Relaxed surfaces of SiBeLi2O4 (C2221)

Miller indices refer to the conventional cell with roughly a = 6.9 Å, b = 6.9 Å, c = 6.1 Å. A slab's termination, or an adsorbate's site, needn't be the most stable one. Unless it was free, the lattice is the bulk crystal's, which may come from another functional.

A (110) slab (6 Be, 12 Li, 24 O and 6 Si atoms), relaxed in r2SCAN:
48
Lattice="4.8594 0 0 0 6.0915 0 0 0 27.128" pbc="T T F"
Li 1.593 4.589 7.144
O 3.433 4.735 7.119
O 3.132 1.314 7.449
O 0.714 0.191 7.63
Be 1.615 1.441 7.587
Li 3.893 3.045 7.682
Si 3.948 6.045 7.852
O 1.051 2.852 7.975
O 3.832 5.915 9.504
Si 0.866 3.074 9.603
O 4.123 3.242 9.825
Li 0.885 6.075 9.791
O 1.684 4.383 10.095
Li 3.333 1.53 10.248
Be 3.321 4.585 10.271
O 1.401 1.738 10.366
O 3.492 4.776 11.916
Be 1.577 1.534 12.011
Li 1.576 4.575 12.037
O 3.203 1.331 12.206
O 0.765 0.196 12.466
Li 3.941 3.053 12.6
Si 4.013 0.009 12.696
O 1.09 2.868 12.811
O 3.855 5.914 14.317
Si 0.932 3.055 14.432
Li 1.003 0.008 14.528
O 4.18 3.242 14.662
O 1.742 4.377 14.922
Li 3.369 1.529 15.091
Be 3.367 4.58 15.117
O 1.453 1.731 15.212
O 3.544 4.784 16.762
Be 1.623 1.539 16.857
Li 1.612 4.576 16.88
O 3.261 1.337 17.033
O 0.822 0.196 17.303
Li 4.06 3.029 17.337
Si 4.079 0.028 17.525
O 1.113 2.87 17.624
O 3.894 5.897 19.153
Si 0.996 3 19.276
Li 1.052 6.091 19.446
O 4.231 3.237 19.498
Be 3.33 4.487 19.541
O 1.813 4.36 19.679
Li 3.352 1.544 19.984
O 1.512 1.689 20.009
